Relaxed structures from a DFT study of a C dangling bond (backed by three Si) near the interface of SiO2 on the polar faces of 4H-SiC

They can include metastable forms and reference structures, such as a clean host or a free molecule. Learned potentials proposed many of the starting structures, and made any amorphous part.

A reaction's end (C91FH8O63Si120, net moment 1 μB), relaxed in r2SCAN:
283
Lattice="11.0972 0 0 -0.4268 11.089 0 -0.8096 0.6209 25.9901" pbc="T T T"
C 4.055 4.635 0.501
C 4.923 1.631 0.642
C 3.169 7.625 0.625
C 7.954 1.042 0.73
C 0.972 5.303 0.725
C 6.154 6.869 0.702
C 8.274 9.026 0.7
C 10.846 0.112 0.758
C 1.882 2.381 0.753
C 10.007 3.051 0.771
C 9.184 6.072 0.804
C 0.181 8.29 0.8
C 5.299 9.816 0.78
C 2.312 10.558 0.753
C 7.016 3.894 0.92
Si 3.622 2.898 1.229
Si 2.752 5.854 1.169
Si 6.584 2.161 1.341
Si 5.72 5.142 1.287
Si 7.851 7.321 1.349
Si 4.873 8.088 1.331
Si 1.893 8.818 1.339
Si 7.03 10.32 1.263
Si 1.454 0.661 1.373
Si 0.601 3.579 1.373
Si 8.745 4.322 1.372
Si -0.226 6.587 1.432
Si 9.98 9.5 1.373
Si 4.027 11.041 1.357
Si 9.627 1.367 1.484
C 2.748 5.844 3.125
C 6.588 2.146 3.239
C 3.616 2.898 3.159
C 5.721 5.116 3.201
C 7.874 7.319 3.232
C 4.874 8.074 3.216
C 1.902 8.805 3.229
C 7.031 10.311 3.187
C 4.03 11.035 3.238
C 1.465 0.669 3.255
C 9.598 1.389 3.321
C 0.616 3.609 3.255
C 8.737 4.359 3.26
C -0.223 6.573 3.286
C 9.997 9.521 3.255
Si 5.306 3.387 3.839
Si 2.338 4.126 3.817
Si 4.442 6.345 3.825
Si 1.494 7.073 3.849
Si 6.589 8.571 3.833
Si 6.166 0.424 3.86
Si 3.181 1.179 3.852
Si 0.206 1.896 3.914
Si 8.295 2.633 3.883
Si 10.446 4.845 3.888
Si 7.435 5.594 3.85
Si 9.579 7.805 3.885
Si 3.603 9.307 3.863
Si 0.616 10.027 3.876
Si 8.723 10.752 3.893
C 5.31 3.381 5.743
C 2.34 4.126 5.732
C 7.44 5.596 5.744
C 4.45 6.345 5.731
C 1.491 7.074 5.747
C 6.588 8.566 5.735
C 6.167 0.416 5.754
C 3.181 1.173 5.758
C 0.198 1.898 5.791
C 8.295 2.633 5.766
C 10.441 4.85 5.769
C 9.583 7.808 5.769
C 3.605 9.305 5.759
C 0.619 10.03 5.772
C 8.722 10.756 5.776
Si 1.479 0.67 6.402
Si 9.576 1.397 6.385
Si 6.583 2.138 6.376
Si 3.61 2.893 6.385
Si 0.638 3.629 6.38
Si 8.726 4.362 6.372
Si 5.727 5.112 6.361
Si 2.759 5.845 6.382
Si -0.218 6.58 6.372
Si 7.863 7.328 6.363
Si 4.882 8.068 6.372
Si 1.905 8.799 6.389
Si 10.008 9.533 6.398
Si 7.013 10.278 6.395
Si 4.034 11.027 6.39
C 5.725 5.114 8.246
C -0.214 6.584 8.25
C 7.861 7.334 8.241
C 1.477 0.673 8.293
C 9.575 1.394 8.259
C 6.58 2.129 8.261
C 3.612 2.888 8.287
C 0.643 3.63 8.261
C 8.73 4.36 8.251
C 2.757 5.844 8.282
C 4.885 8.067 8.268
C 1.905 8.8 8.282
C 10.01 9.538 8.284
C 7.013 10.282 8.289
C 4.033 11.023 8.289
Si 6.991 3.86 8.842
Si 9.161 6.116 8.832
Si 7.873 0.92 8.919
Si 4.881 1.655 8.941
Si 1.908 2.404 8.928
Si 10.038 3.109 8.855
Si 4.032 4.611 8.921
Si 1.051 5.349 8.915
Si 6.163 6.834 8.892
Si 3.187 7.569 8.92
Si 0.196 8.304 8.906
Si 8.295 9.048 8.907
Si 5.307 9.787 8.925
Si 2.33 10.526 8.919
Si -0.666 11.269 8.912
C 10.05 3.098 10.718
C 6.984 3.851 10.695
C 9.161 6.122 10.682
C 7.877 0.925 10.832
C 1.906 2.412 10.836
C 4.037 4.612 10.83
C 1.05 5.346 10.827
C 6.165 6.832 10.791
C 3.191 7.571 10.828
C 0.192 8.298 10.798
C 8.295 9.048 10.804
C 5.309 9.787 10.831
C 2.325 10.527 10.809
C -0.669 11.277 10.806
C 4.879 1.653 10.873
Si 8.731 4.357 11.113
Si 1.471 0.678 11.418
Si 5.77 5.095 11.398
Si -0.259 6.564 11.407
Si 7.88 7.302 11.398
Si 1.895 8.802 11.428
Si 10.012 9.546 11.407
Si 7.019 10.282 11.449
Si 9.586 1.428 11.461
Si 6.605 2.166 11.459
Si 3.6 2.904 11.506
Si 0.603 3.624 11.465
Si 2.763 5.847 11.463
Si 4.9 8.063 11.47
Si 4.021 11.001 11.485
C 8.738 4.341 12.838
C 1.475 0.68 13.277
C 5.814 5.083 13.28
C -0.287 6.537 13.311
C 7.899 7.274 13.297
C 1.877 8.799 13.304
C 10.015 9.561 13.279
C 7.02 10.282 13.339
C 9.583 1.455 13.443
C 6.618 2.178 13.395
C 0.565 3.629 13.423
C 2.782 5.861 13.371
C 4.918 8.058 13.414
C 4.019 10.983 13.409
C 3.583 2.923 13.471
Si 7.635 5.441 13.812
Si 8.354 2.881 13.896
Si 10.194 4.796 13.866
Si 4.553 6.303 13.932
Si 1.419 7.076 13.909
Si 9.595 7.818 13.863
Si 0.617 10.048 13.9
Si 8.728 10.78 13.945
Si 6.168 0.429 13.975
Si 3.163 1.149 13.972
Si 0.225 1.876 14.006
Si 5.347 3.415 13.973
Si 6.66 8.529 13.975
Si 3.556 9.219 14.041
Si 2.248 4.197 14.054
C 8.717 4.41 15.164
H 1.258 7.149 15.356
O 9.535 7.949 15.496
O 0.672 10.215 15.548
O 6.057 0.428 15.592
O 2.959 1.032 15.605
O 5.508 3.628 15.608
O 4.794 6.171 15.564
O 6.984 8.566 15.611
O 8.731 10.522 15.58
O 0.428 1.662 15.669
O 2.006 4.478 15.675
O 3.331 8.946 15.661
Si 8.482 9.01 16.146
Si 1.534 0.549 16.235
H 8.697 4.45 16.249
Si 5.189 4.922 16.528
H 10.391 1.737 17.105
Si 2.403 5.137 17.111
O 2.439 6.753 17.105
Si 3.084 8.246 17.119
Si 6.216 0.738 17.155
O 7.439 1.78 17.327
O 3.89 4.586 17.43
O 6.287 5.291 17.658
O 8.747 8.955 17.715
O 4.874 1.437 17.753
O 4.549 8.165 17.788
O 1.228 11.509 17.836
O 6.082 10.397 17.876
O 10.007 1.519 17.966
O 2.105 9.112 18.075
O 1.504 4.583 18.337
Si 8.598 2.145 18.394
O 8.719 3.772 18.515
Si 5.574 9.06 18.646
O 8.928 6.474 18.715
Si 1.482 10.328 18.947
Si 8.385 7.989 18.954
O 6.773 8.061 19.07
Si 4.553 2.202 19.15
Si 5.869 5.029 19.238
O 2.994 2.6 19.284
O 5.492 3.474 19.391
Si 8.709 5.064 19.486
O 0.063 10.007 19.637
Si 1.887 3.705 19.661
H 4.837 5.93 19.736
O 8.148 1.465 19.792
O 4.833 9.546 19.981
O 0.528 3.004 20.2
O 7.219 5.195 20.155
O 2.498 10.675 20.182
O 4.971 1.157 20.299
O 9.054 8.58 20.285
O 9.786 4.857 20.662
Si 4.053 10.761 20.683
Si -0.999 9.694 20.815
O 2.445 4.654 20.88
Si 8.666 1.163 21.29
Si -0.509 3.597 21.31
O 9.262 10.989 21.297
O 9.535 2.465 21.737
H 6.924 4.331 21.676
O 1.061 6.702 21.746
O -0.214 9.035 22.07
O 7.361 0.879 22.217
Si 1.667 5.256 22.179
O 4.52 10.655 22.229
F 6.634 3.747 22.35
O 0.423 4.225 22.5
Si 0.206 7.644 22.752
Si 5.622 11.515 23.075
O 9.975 6.805 23.194
O 2.555 5.533 23.503
O 5.206 1.547 23.841
O 1.149 7.916 24.044
O 8.858 4.478 24.096
O 4.081 3.69 24.216
O 9.733 2.03 24.316
O 5.104 5.974 24.341
O 3.94 8.169 24.268
O 6.682 8.238 24.28
O 2.385 10.112 24.333
O 8.707 10.371 24.332
O 6.155 10.644 24.317
O -0.008 11.244 24.329
O 2.612 1.579 24.365
Si 9.606 5.891 24.47
Si 3.694 5.171 24.608
Si 4.068 2.2 24.746
Si 5.327 7.505 24.826
Si 2.447 8.557 24.765
Si 7.316 9.665 24.837
Si 1.493 11.316 24.9
Si 9.623 11.629 24.883
Si 8.768 3.136 25.029
O 7.41 2.167 25.322
O -0.078 5.676 25.283
O 8.576 6.792 25.35
H 0.993 3.012 25.647
H -0.649 8.863 25.694
H 4.456 10.447 25.677

A reaction's end (C91FH8O63Si120, net moment 1 μB), relaxed in r2SCAN:
283
Lattice="11.0972 0 0 -0.4268 11.089 0 -0.8096 0.6209 25.9901" pbc="T T T"
C 4.054 4.626 0.502
C 4.919 1.624 0.646
C 3.168 7.617 0.625
C 7.952 1.034 0.728
C 0.969 5.295 0.721
C 6.153 6.861 0.702
C 8.273 9.017 0.7
C 10.845 0.104 0.758
C 1.881 2.373 0.754
C 10.007 3.042 0.772
C 9.183 6.063 0.803
C 0.18 8.282 0.799
C 5.298 9.809 0.779
C 2.311 10.549 0.754
C 7.015 3.885 0.92
Si 3.62 2.891 1.232
Si 2.749 5.845 1.166
Si 6.582 2.152 1.34
Si 5.719 5.134 1.287
Si 7.85 7.312 1.349
Si 4.872 8.08 1.331
Si 1.892 8.809 1.339
Si 7.029 10.312 1.261
Si 1.453 0.653 1.372
Si 0.6 3.571 1.373
Si 8.743 4.314 1.372
Si -0.228 6.578 1.43
Si 9.979 9.491 1.373
Si 4.026 11.033 1.358
Si 9.626 1.358 1.484
C 2.746 5.837 3.123
C 6.587 2.139 3.239
C 3.615 2.892 3.16
C 5.72 5.109 3.201
C 7.872 7.311 3.231
C 4.873 8.067 3.216
C 1.901 8.798 3.229
C 7.03 10.304 3.186
C 4.029 11.028 3.239
C 1.464 0.661 3.255
C 9.597 1.381 3.321
C 0.615 3.602 3.255
C 8.736 4.352 3.259
C -0.224 6.566 3.285
C 9.996 9.514 3.255
Si 5.304 3.38 3.839
Si 2.336 4.119 3.817
Si 7.434 5.587 3.85
Si 4.441 6.338 3.824
Si 1.493 7.066 3.848
Si 6.588 8.564 3.832
Si 6.165 0.417 3.859
Si 3.18 1.172 3.852
Si 0.205 1.889 3.913
Si 8.294 2.626 3.882
Si 10.445 4.838 3.887
Si 9.578 7.797 3.885
Si 3.601 9.3 3.863
Si 0.615 10.02 3.876
Si 8.722 10.745 3.892
C 5.309 3.375 5.742
C 2.339 4.12 5.731
C 7.439 5.59 5.744
C 4.449 6.339 5.729
C 1.49 7.069 5.746
C 6.587 8.56 5.734
C 6.166 0.41 5.753
C 3.18 1.168 5.757
C 0.197 1.892 5.79
C 8.294 2.627 5.766
C 10.441 4.845 5.768
C 9.582 7.802 5.768
C 3.604 9.299 5.759
C 0.618 10.025 5.772
C 8.721 10.75 5.775
Si 1.478 0.664 6.401
Si 9.576 1.391 6.384
Si 6.582 2.133 6.375
Si 3.609 2.888 6.384
Si 0.637 3.624 6.379
Si 8.725 4.356 6.371
Si 5.726 5.106 6.359
Si 2.758 5.839 6.382
Si -0.219 6.574 6.371
Si 7.862 7.322 6.362
Si 4.881 8.063 6.371
Si 1.904 8.794 6.389
Si 10.007 9.527 6.397
Si 7.012 10.272 6.394
Si 4.033 11.021 6.389
C 8.729 4.356 8.25
C 5.724 5.11 8.245
C -0.215 6.58 8.249
C 7.86 7.33 8.24
C 1.477 0.668 8.292
C 9.575 1.39 8.258
C 6.579 2.125 8.26
C 3.611 2.884 8.286
C 0.642 3.626 8.259
C 2.756 5.84 8.281
C 4.884 8.062 8.268
C 1.904 8.795 8.281
C 10.009 9.533 8.283
C 7.012 10.277 8.288
C 4.032 11.019 8.288
Si 6.991 3.857 8.84
Si 9.16 6.113 8.831
Si 7.872 0.916 8.917
Si 4.88 1.65 8.939
Si 1.907 2.4 8.926
Si 10.037 3.105 8.853
Si 4.031 4.607 8.919
Si 1.05 5.345 8.914
Si 6.162 6.83 8.891
Si 3.186 7.564 8.919
Si 0.195 8.3 8.905
Si 8.294 9.044 8.907
Si 5.307 9.783 8.924
Si 2.329 10.521 8.918
Si -0.666 11.265 8.91
C 10.049 3.096 10.716
C 6.984 3.849 10.692
C 9.16 6.12 10.682
C 7.877 0.922 10.829
C 1.905 2.409 10.834
C 4.036 4.609 10.828
C 1.049 5.343 10.825
C 6.165 6.83 10.79
C 3.191 7.568 10.827
C 0.192 8.295 10.797
C 8.294 9.045 10.804
C 5.308 9.784 10.831
C 2.325 10.524 10.809
C -0.669 11.274 10.804
C 4.878 1.65 10.87
Si 8.731 4.355 11.111
Si 1.47 0.675 11.417
Si 5.77 5.093 11.395
Si -0.259 6.562 11.406
Si 7.88 7.3 11.398
Si 1.895 8.799 11.427
Si 10.012 9.543 11.405
Si 7.019 10.28 11.448
Si 9.586 1.426 11.458
Si 6.605 2.164 11.453
Si 3.598 2.901 11.502
Si 0.602 3.622 11.464
Si 2.762 5.844 11.461
Si 4.9 8.06 11.47
Si 4.021 10.998 11.485
C 8.738 4.341 12.836
C 1.475 0.678 13.276
C 5.813 5.081 13.277
C -0.286 6.535 13.311
C 7.899 7.272 13.298
C 1.877 8.797 13.303
C 10.015 9.56 13.276
C 7.019 10.282 13.34
C 9.584 1.455 13.439
C 6.619 2.178 13.385
C 0.564 3.627 13.422
C 2.781 5.859 13.368
C 4.919 8.055 13.416
C 4.02 10.982 13.409
C 3.581 2.92 13.465
Si 7.634 5.439 13.811
Si 8.354 2.88 13.892
Si 10.193 4.794 13.865
Si 4.552 6.298 13.93
Si 1.42 7.074 13.909
Si 9.595 7.817 13.862
Si 0.617 10.046 13.898
Si 8.729 10.781 13.939
Si 6.168 0.433 13.974
Si 3.163 1.148 13.97
Si 0.224 1.875 14.005
Si 5.345 3.41 13.961
Si 6.662 8.53 13.978
Si 3.556 9.218 14.04
Si 2.248 4.195 14.052
C 8.716 4.407 15.162
H 1.263 7.145 15.357
O 9.538 7.954 15.494
O 0.673 10.214 15.546
O 6.058 0.462 15.592
O 2.961 1.032 15.605
O 5.502 3.61 15.596
O 4.785 6.155 15.563
O 6.99 8.574 15.614
O 8.736 10.532 15.574
O 0.428 1.661 15.668
O 2.008 4.479 15.674
O 3.33 8.947 15.659
Si 8.491 9.021 16.144
Si 1.534 0.549 16.232
H 8.695 4.446 16.248
Si 5.18 4.899 16.517
H 10.408 1.746 17.126
Si 2.407 5.134 17.111
O 2.461 6.75 17.108
Si 3.091 8.25 17.119
Si 6.235 0.782 17.151
O 7.475 1.802 17.32
O 3.888 4.561 17.432
O 6.284 5.25 17.641
O 8.768 8.985 17.711
O 4.917 1.53 17.754
O 4.558 8.191 17.783
O 1.233 11.51 17.833
O 6.074 10.437 17.873
O 10.029 1.54 17.993
O 2.105 9.11 18.074
O 1.502 4.591 18.337
Si 8.617 2.171 18.406
O 8.73 3.795 18.528
Si 5.588 9.086 18.634
O 8.975 6.505 18.697
Si 8.405 8.008 18.943
Si 1.49 10.331 18.945
O 6.791 8.084 19.035
Si 4.556 2.245 19.163
Si 5.882 5.089 19.236
O 2.994 2.618 19.289
O 5.48 3.529 19.518
Si 8.714 5.104 19.486
O 0.078 10.011 19.649
Si 1.879 3.719 19.666
H 4.829 5.996 19.677
O 8.143 1.488 19.799
O 4.859 9.568 19.978
O 7.229 5.289 20.108
O 0.523 3.018 20.206
O 2.517 10.689 20.167
O 4.98 1.181 20.294
O 9.05 8.606 20.283
O 9.794 4.885 20.66
Si 4.068 10.778 20.675
Si -0.993 9.706 20.82
O 2.443 4.664 20.884
Si 8.673 1.176 21.294
H 6.119 3.393 21.262
Si -0.519 3.62 21.311
O 9.28 11.012 21.295
O 9.528 2.485 21.741
O 1.062 6.712 21.752
O -0.222 9.038 22.078
O 7.371 0.869 22.222
F 6.364 3.491 22.158
Si 1.665 5.264 22.184
O 4.523 10.672 22.223
O 0.418 4.237 22.504
Si 0.199 7.645 22.757
Si 5.629 11.512 23.083
O 9.971 6.801 23.195
O 2.555 5.532 23.508
O 5.205 1.522 23.872
O 8.842 4.466 24.094
O 1.141 7.914 24.052
O 4.074 3.679 24.214
O 9.736 2.02 24.316
O 5.105 5.96 24.346
O 3.939 8.157 24.267
O 6.683 8.224 24.282
O 2.39 10.105 24.334
O 8.709 10.359 24.332
O 6.159 10.627 24.315
O -0.008 11.231 24.33
O 2.606 1.572 24.367
Si 9.597 5.88 24.464
Si 3.693 5.161 24.61
Si 4.062 2.191 24.754
Si 5.327 7.493 24.825
Si 2.447 8.549 24.765
Si 7.319 9.65 24.837
Si 1.493 11.305 24.9
Si 9.624 11.618 24.884
Si 8.772 3.126 25.031
O 7.414 2.156 25.321
O -0.086 5.661 25.28
O 8.572 6.782 25.35
H 0.993 3.005 25.648
H -0.649 8.855 25.694
H 4.455 10.441 25.676

A reaction's end (C91FH8O63Si120, net moment 1 μB), relaxed in r2SCAN:
283
Lattice="11.0972 0 0 -0.4268 11.089 0 -0.8096 0.6209 25.9901" pbc="T T T"
C 4.062 4.628 0.494
C 4.935 1.633 0.638
C 3.176 7.62 0.619
C 7.971 1.008 0.739
C 0.981 5.296 0.726
C 6.164 6.854 0.682
C 8.282 9.016 0.696
C 10.854 0.107 0.761
C 1.889 2.376 0.757
C 10.01 3.044 0.782
C 7.062 3.871 0.818
C 9.193 6.056 0.811
C 0.189 8.283 0.799
C 5.31 9.809 0.783
C 2.321 10.557 0.757
Si 3.629 2.894 1.23
Si 2.76 5.849 1.166
Si 5.73 5.134 1.278
Si 7.861 7.309 1.34
Si 4.883 8.077 1.323
Si 1.902 8.813 1.337
Si 7.042 10.301 1.28
Si 1.462 0.655 1.377
Si 6.599 2.131 1.355
Si 0.61 3.572 1.378
Si 8.779 4.317 1.429
Si -0.216 6.58 1.433
Si 9.988 9.493 1.371
Si 4.038 11.036 1.353
Si 9.637 1.354 1.496
C 2.761 5.835 3.123
C 6.607 2.137 3.237
C 3.629 2.89 3.159
C 5.745 5.095 3.183
C 7.884 7.308 3.228
C 4.888 8.06 3.211
C 1.913 8.798 3.228
C 7.042 10.297 3.197
C 4.043 11.028 3.236
C 1.476 0.661 3.259
C 9.612 1.38 3.333
C 0.627 3.601 3.26
C 8.752 4.349 3.286
C -0.211 6.564 3.288
C 10.008 9.512 3.255
Si 5.318 3.374 3.838
Si 2.35 4.117 3.819
Si 4.459 6.33 3.818
Si 1.507 7.065 3.85
Si 6.6 8.558 3.836
Si 6.179 0.413 3.864
Si 3.192 1.169 3.854
Si 0.219 1.888 3.922
Si 8.311 2.62 3.897
Si 10.463 4.839 3.902
Si 7.449 5.588 3.856
Si 9.59 7.796 3.886
Si 3.615 9.297 3.86
Si 0.627 10.018 3.878
Si 8.735 10.741 3.899
C 5.322 3.372 5.741
C 2.352 4.117 5.733
C 7.45 5.588 5.747
C 4.464 6.333 5.725
C 1.503 7.066 5.747
C 6.598 8.556 5.737
C 6.178 0.408 5.756
C 3.192 1.165 5.759
C 0.209 1.89 5.797
C 8.305 2.623 5.775
C 10.454 4.843 5.777
C 9.593 7.799 5.77
C 3.616 9.295 5.757
C 0.63 10.022 5.774
C 8.733 10.747 5.781
Si 1.49 0.661 6.405
Si 9.588 1.387 6.391
Si 6.593 2.129 6.381
Si 3.621 2.885 6.387
Si 0.65 3.621 6.387
Si 8.736 4.354 6.377
Si 5.738 5.103 6.363
Si 2.771 5.836 6.382
Si -0.207 6.573 6.377
Si 7.873 7.32 6.367
Si 4.893 8.058 6.372
Si 1.916 8.791 6.391
Si 10.019 9.524 6.402
Si 7.024 10.269 6.398
Si 4.044 11.018 6.392
C 5.734 5.106 8.247
C 7.87 7.327 8.243
C 1.487 0.665 8.296
C 9.585 1.386 8.264
C 6.588 2.122 8.264
C 3.621 2.881 8.288
C 0.652 3.623 8.265
C 8.738 4.353 8.254
C 2.767 5.837 8.282
C -0.205 6.578 8.253
C 4.894 8.058 8.268
C 1.914 8.792 8.283
C 10.019 9.53 8.287
C 7.022 10.274 8.291
C 4.042 11.015 8.29
Si 7 3.853 8.845
Si 9.17 6.11 8.836
Si 7.881 0.913 8.922
Si 4.89 1.647 8.945
Si 1.918 2.396 8.931
Si 10.046 3.102 8.859
Si 4.041 4.604 8.923
Si 1.06 5.342 8.918
Si 6.171 6.826 8.895
Si 3.196 7.561 8.922
Si 0.205 8.297 8.909
Si 8.304 9.041 8.911
Si 5.316 9.779 8.927
Si 2.339 10.518 8.922
Si -0.657 11.261 8.915
C 10.056 3.092 10.72
C 6.99 3.845 10.697
C 9.168 6.116 10.685
C 7.884 0.919 10.834
C 1.913 2.406 10.838
C 4.043 4.606 10.832
C 1.057 5.34 10.828
C 6.172 6.826 10.794
C 3.198 7.564 10.829
C 0.199 8.292 10.8
C 8.302 9.042 10.807
C 5.315 9.78 10.832
C 2.333 10.521 10.811
C -0.662 11.271 10.808
C 4.886 1.647 10.875
Si 8.738 4.351 11.116
Si 1.478 0.672 11.421
Si 5.776 5.089 11.402
Si -0.252 6.559 11.411
Si 7.887 7.296 11.402
Si 1.902 8.796 11.431
Si 10.019 9.54 11.41
Si 9.592 1.422 11.464
Si 6.611 2.16 11.462
Si 3.606 2.898 11.51
Si 0.609 3.619 11.467
Si 2.769 5.841 11.465
Si 4.907 8.057 11.474
Si 7.025 10.276 11.452
Si 4.027 10.994 11.489
C 8.742 4.336 12.841
C 1.481 0.675 13.278
C 5.819 5.078 13.283
C -0.281 6.532 13.314
C 7.904 7.269 13.3
C 1.882 8.794 13.306
C 10.02 9.556 13.28
C 7.024 10.277 13.341
C 9.588 1.45 13.443
C 6.623 2.174 13.397
C 0.569 3.623 13.421
C 2.787 5.856 13.371
C 4.923 8.052 13.418
C 4.023 10.977 13.411
C 3.587 2.918 13.473
Si 7.64 5.436 13.816
Si 8.359 2.876 13.899
Si 10.199 4.79 13.868
Si 4.557 6.296 13.937
Si 1.425 7.071 13.912
Si 9.599 7.814 13.867
Si 0.622 10.043 13.901
Si 8.733 10.776 13.945
Si 6.171 0.425 13.978
Si 3.167 1.144 13.975
Si 0.229 1.872 14.006
Si 5.351 3.41 13.977
Si 6.665 8.525 13.98
Si 3.56 9.214 14.047
Si 2.25 4.193 14.055
C 8.723 4.404 15.166
H 1.265 7.146 15.359
O 9.539 7.949 15.499
O 0.674 10.213 15.549
O 6.052 0.428 15.594
O 2.962 1.026 15.607
O 5.512 3.623 15.61
O 4.788 6.162 15.568
O 6.989 8.566 15.614
O 8.736 10.522 15.578
O 0.432 1.661 15.668
O 1.992 4.481 15.672
O 3.331 8.94 15.665
Si 8.487 9.012 16.149
Si 1.535 0.547 16.236
H 8.703 4.445 16.252
Si 5.183 4.912 16.535
H 10.394 1.753 17.11
Si 2.395 5.131 17.111
O 2.443 6.748 17.111
Si 3.078 8.245 17.127
Si 6.212 0.75 17.155
O 7.439 1.787 17.315
O 3.876 4.564 17.422
O 4.875 1.462 17.75
O 6.27 5.288 17.664
O 8.752 8.969 17.717
O 4.538 8.181 17.806
O 1.225 11.511 17.837
O 6.07 10.411 17.881
O 10.002 1.528 17.966
O 2.086 9.108 18.073
O 1.491 4.578 18.333
Si 8.591 2.156 18.389
O 8.71 3.778 18.516
O 8.944 6.486 18.695
Si 5.573 9.072 18.655
Si 8.388 7.991 18.949
Si 1.474 10.329 18.948
O 6.776 8.072 19.061
Si 4.549 2.221 19.151
O 2.986 2.604 19.29
Si 5.875 5.046 19.26
O 5.485 3.489 19.416
Si 8.694 5.082 19.481
O 0.057 10.021 19.648
Si 1.871 3.703 19.661
H 4.822 5.939 19.732
O 8.135 1.457 19.778
O 4.85 9.558 20.002
O 7.222 5.244 20.137
O 0.516 2.996 20.2
O 2.499 10.673 20.176
O 4.967 1.167 20.294
O 9.05 8.584 20.285
O 9.793 4.873 20.638
Si 4.05 10.774 20.682
Si 10.086 9.7 20.819
O 2.421 4.659 20.88
Si 8.653 1.169 21.277
Si -0.532 3.605 21.294
O 9.241 10.992 21.301
O 9.505 2.479 21.724
O 1.038 6.715 21.733
O -0.23 9.048 22.08
O 7.342 0.923 22.217
Si 1.628 5.263 22.167
O 4.496 10.692 22.238
H 6.526 3.795 22.471
O 0.392 4.23 22.49
Si 0.199 7.655 22.752
Si 5.615 11.528 23.079
O 9.977 6.812 23.21
O 2.481 5.535 23.512
O 5.238 1.588 23.857
O 1.158 7.928 24.035
O 8.902 4.446 24.075
O 4.036 3.702 24.186
O 4.997 6.04 24.247
O 9.806 2.048 24.312
O 6.696 8.232 24.277
O 3.961 8.263 24.271
O 2.38 10.13 24.329
O 8.7 10.386 24.327
O 6.143 10.63 24.301
O -0.007 11.226 24.338
O 2.615 1.584 24.367
Si 9.617 5.87 24.467
Si 3.646 5.184 24.584
Si 4.066 2.217 24.741
Si 5.316 7.525 24.798
Si 2.45 8.578 24.758
Si 7.316 9.668 24.829
Si 1.491 11.324 24.904
Si 9.627 11.635 24.884
Si 8.804 3.117 25.034
O 7.54 2.009 25.332
O -0.067 5.664 25.286
F 6.48 4.418 25.38
O 8.574 6.746 25.358
H 0.997 3.007 25.651
H -0.64 8.856 25.693
H 4.477 10.442 25.68
